Relaxed structures: Hg3HfS2Cl6

In Hg3HfS2Cl6, one Cl atom in 24 (site 2 of 3) was replaced by Br, Te or I. All runs used one cell of 48 atoms, in which the atoms and the lattice relaxed.

Hg3HfS2Cl6 (P21/c), relaxed in PBEsol:
{"group": "P2_1/c", "cell": {"a": 6.873, "b": 7.464, "c": 12.929, "beta": 90.01}, "sites": [["Cl", "4e", 0.2944, 0.2306, 0.4225], ["Cl", "4e", 0.2975, 0.5027, 0.1552], ["Cl", "4e", 0.301, 0.7353, 0.9221], ["Hf", "2d", 0.5, 0, 0.5], ["Hg", "2a", 0, 0, 0], ["Hg", "4e", 0.0012, 0.7469, 0.7508], ["S", "4e", 0.1533, 0.0028, 0.1667]]}

Br substituting for Cl (site 2 of 3) in Hg3HfS2Cl6 (P21/c), 1 in 24, relaxed in PBEsol:
48
Lattice="-6.8939 7.4771 -0.0647 -6.8934 -7.4766 -0.0643 6.7178 -0.0006 12.9895" pbc="T T T"
Hg -6.93 0 -0.066
Hf -3.456 -3.739 -0.028
Hf -3.456 3.739 -0.029
Cl -8.957 -2.005 0.925
Cl -8.932 2.026 0.921
Cl -2.096 -1.976 0.983
Cl -2.072 1.996 0.982
Cl -4.848 -3.768 1.986
Cl -4.851 3.749 1.983
S -5.855 -0.009 2.08
S 1.01 -0.011 2.165
Hg -6.899 -1.887 3.148
Hg -6.893 1.865 3.159
Hg -0.048 1.859 3.229
Hg -6.952 5.596 3.154
S -7.983 -3.738 4.226
S -7.985 3.718 4.226
Cl -9.036 -0.01 4.283
Cl -2.121 -0.008 4.436
Cl -4.908 -5.735 5.429
Cl -4.924 -1.733 5.415
Cl -4.905 1.748 5.413
Cl -4.933 5.754 5.43
Hf -10.378 -0.001 6.295
Hg -6.967 -3.734 6.401
Hf -3.532 0 6.431
Hg -6.967 3.734 6.401
Cl -2.079 -5.758 7.375
Cl -2.16 -1.75 7.439
Cl -2.142 1.737 7.437
Cl -2.106 5.735 7.376
Cl -4.946 0.008 8.422
S 0.921 -3.724 8.648
S 0.919 3.743 8.649
Br 2.026 0.01 8.659
Hg -7.034 -1.856 9.627
Hg -0.13 -5.599 9.702
Hg -0.169 -1.847 9.69
Hg -0.164 1.869 9.701
S -8.102 0.011 10.686
S -1.257 0.009 10.768
Cl -2.234 -3.748 10.896
Cl -2.236 3.769 10.895
Cl -5.012 -1.991 11.89
Cl -4.989 1.972 11.89
Cl 1.826 -2.033 11.975
Cl 1.853 2.011 11.972
Hg 6.703 -0.001 12.986

I substituting for Cl (site 2 of 3) in Hg3HfS2Cl6 (P21/c), 1 in 24, relaxed in PBEsol:
48
Lattice="-6.9169 7.5 -0.0423 -6.9174 -7.5004 -0.0442 6.701 0.0019 12.9774" pbc="T T T"
Hf -3.483 -3.756 -0.008
Hg -7.015 -0.001 -0.044
Hf -3.482 3.757 -0.005
Cl -8.964 -2.041 0.962
Cl -2.123 -1.977 0.984
Cl -8.954 2.049 0.957
Cl -2.114 1.985 0.988
Cl -4.837 -3.806 2.041
Cl -4.838 3.799 2.044
S -5.868 -0.004 2.068
S 0.98 -0.005 2.165
Hg -6.867 -1.896 3.157
Hg -0.08 -1.882 3.211
Hg -6.866 1.886 3.161
Hg -0.073 1.873 3.218
S -7.982 -3.73 4.243
Cl -9.114 -0.008 4.169
S -7.985 3.721 4.242
Cl -2.147 -0.003 4.449
Cl -4.944 -1.741 5.435
Cl -4.937 1.748 5.434
Cl -4.939 -5.764 5.457
Cl -4.962 5.782 5.46
Hf -10.364 -0.001 6.206
Hg -6.987 -3.741 6.431
Hf -3.558 0.001 6.449
Hg -6.989 3.742 6.43
Cl -2.029 -5.799 7.276
Cl -2.055 5.777 7.28
Cl -2.175 -1.752 7.439
Cl -2.167 1.747 7.438
Cl -4.972 0.004 8.437
S 0.863 -3.736 8.681
S 0.861 3.748 8.686
I 2.14 0.009 8.864
Hg -0.176 -5.625 9.709
Hg -0.239 -1.835 9.701
Hg -0.24 1.849 9.709
Hg -0.181 5.639 9.706
S -8.173 0.007 10.707
S -1.376 0.004 10.791
Cl -2.327 -3.791 10.915
Cl -2.331 3.803 10.911
Cl -5.059 -1.968 11.938
Cl -5.05 1.965 11.937
Cl 1.717 -2.08 12.043
Cl 1.726 2.078 12.046
Hg 6.666 0.003 12.971
